Relaxed structures: Im-3m K(100) on Fm-3m KH(100)

5 cells of K(100) on 9 of KH(100), with [012] along [011]; the film is strained by +0.6% and +0.6% in the plane and −0.2% along its normal. The learned potential PET-MAD placed the film on the substrate, for up to three pairs of terminations. DFT then relaxed up to 6 Å on each side of the interface, with the rest of the substrate held and the rest of the film rigid, and the same atoms of each slab alone.

The interface (H63K88), relaxed in r2SCAN+rVV10:
151
Lattice="11.9292 0 0 0 11.9292 0 0 0 44.8" pbc="T T F"
K 0 0 7.162
K 3.976 0 7.162
K 7.952 0 7.162
H 1.983 1.987 7.208
H 5.959 1.987 7.208
H 9.936 1.987 7.208
K 0 3.976 7.162
K 3.976 3.976 7.162
K 7.952 3.976 7.162
H 1.983 5.963 7.208
H 5.959 5.963 7.208
H 9.936 5.963 7.208
K 0 7.953 7.162
K 3.976 7.953 7.162
K 7.952 7.953 7.162
H 1.983 9.94 7.208
H 5.959 9.94 7.208
H 9.936 9.94 7.208
H 3.975 0.004 9.972
H 7.951 0.004 9.972
H 11.928 0.004 9.972
K 1.997 1.996 9.976
K 5.974 1.996 9.976
K 9.95 1.996 9.976
H 3.975 3.98 9.972
H 7.951 3.98 9.972
H 11.928 3.98 9.972
K 1.997 5.972 9.976
K 5.974 5.972 9.976
K 9.95 5.972 9.976
H 3.975 7.957 9.972
H 7.951 7.957 9.972
H 11.928 7.957 9.972
K 1.997 9.949 9.976
K 5.974 9.949 9.976
K 9.95 9.949 9.976
K 0 0 12.783
K 3.976 0 12.783
K 7.953 0 12.783
H 1.988 1.988 12.783
H 5.965 1.988 12.783
H 9.941 1.988 12.783
K 0 3.976 12.783
K 3.976 3.976 12.783
K 7.953 3.976 12.783
H 1.988 5.965 12.783
H 5.965 5.965 12.783
H 9.941 5.965 12.783
K 0 7.953 12.783
K 3.976 7.953 12.783
K 7.953 7.953 12.783
H 1.988 9.941 12.783
H 5.965 9.941 12.783
H 9.941 9.941 12.783
H 0 0 15.594
H 3.976 0 15.594
H 7.953 0 15.594
K 1.988 1.988 15.594
K 5.965 1.988 15.594
K 9.941 1.988 15.594
H 0 3.976 15.594
H 3.976 3.976 15.594
H 7.953 3.976 15.594
K 1.988 5.965 15.594
K 5.965 5.965 15.594
K 9.941 5.965 15.594
H 0 7.953 15.594
H 3.976 7.953 15.594
H 7.953 7.953 15.594
K 1.988 9.941 15.594
K 5.965 9.941 15.594
K 9.941 9.941 15.594
K 0 0 18.406
K 3.976 0 18.406
K 7.953 0 18.406
H 1.988 1.988 18.406
H 5.965 1.988 18.406
H 9.941 1.988 18.406
K 0 3.976 18.406
K 3.976 3.976 18.406
K 7.953 3.976 18.406
H 1.988 5.965 18.406
H 5.965 5.965 18.406
H 9.941 5.965 18.406
K 0 7.953 18.406
K 3.976 7.953 18.406
K 7.953 7.953 18.406
H 1.988 9.941 18.406
H 5.965 9.941 18.406
H 9.941 9.941 18.406
H 4.011 0.026 21.221
H 11.922 0.006 21.207
K 9.927 1.986 21.162
H 0.032 3.946 21.219
H 7.931 4.006 21.217
K 9.966 5.965 21.16
H 3.95 7.926 21.215
H 7.97 7.948 21.207
H 0.008 7.965 21.205
K 5.969 9.921 21.165
K 9.944 9.944 21.217
K 1.99 9.96 21.159
H 7.949 11.918 21.209
K 2.012 1.97 21.26
K 5.985 2.006 21.255
H 3.981 3.978 21.316
K 1.973 5.947 21.253
K 5.953 5.983 21.255
H 9.896 1.971 23.831
H 10.002 5.986 23.828
H 5.989 9.885 23.837
H 1.974 9.992 23.824
K 11.849 3.878 24.013
K 8.048 4.08 24.004
K 3.877 8.039 23.998
K 7.994 7.96 24.01
K 11.927 7.987 24.005
K 4.081 11.84 24.019
K 7.963 11.905 24.015
K 11.912 11.925 24.012
H 2.046 1.891 24.198
H 6.073 2.044 24.195
K 3.983 3.985 24.208
H 1.889 5.923 24.19
H 5.925 6.075 24.188
H 9.948 9.948 24.161
K 2.286 1.134 27.244
K 6.878 2.317 27.237
K 1.083 5.719 27.229
K 5.688 6.935 27.221
K 9.954 9.978 27.269
K 10.87 1.796 29.787
K 9.018 6.262 29.789
K 1.759 9.064 29.781
K 6.219 10.921 29.793
K 3.989 4.045 30.146
K 2.791 0.456 32.417
K 7.562 2.841 32.417
K 0.405 5.227 32.417
K 5.176 7.613 32.417
K 9.948 9.999 32.417
K 11.142 1.643 35.06
K 3.984 4.029 35.06
K 8.756 6.415 35.06
K 1.599 8.801 35.06
K 6.37 11.187 35.06
K 2.792 0.454 37.703
K 7.564 2.84 37.703
K 0.406 5.226 37.703
K 5.178 7.612 37.703
K 9.949 9.998 37.703

The strained slab of Im-3m K(100) alone (K25), relaxed in r2SCAN+rVV10:
25
Lattice="11.9292 0 0 0 11.9292 0 0 0 24" pbc="T T F"
K 2.815 0.481 6.708
K 7.581 2.843 6.705
K 0.438 5.238 6.707
K 5.178 7.622 6.715
K 9.965 10.005 6.72
K 11.14 1.668 9.399
K 3.993 4.046 9.405
K 8.762 6.417 9.396
K 1.602 8.822 9.402
K 6.365 11.211 9.4
K 2.783 0.47 12.008
K 7.555 2.856 12.008
K 0.397 5.242 12.008
K 5.169 7.627 12.008
K 9.941 10.013 12.008
K 11.134 1.657 14.651
K 3.977 4.043 14.651
K 8.749 6.429 14.651
K 1.591 8.815 14.651
K 6.363 11.201 14.651
K 2.784 0.469 17.295
K 7.556 2.854 17.295
K 0.398 5.24 17.295
K 5.17 7.626 17.295
K 9.942 10.012 17.295
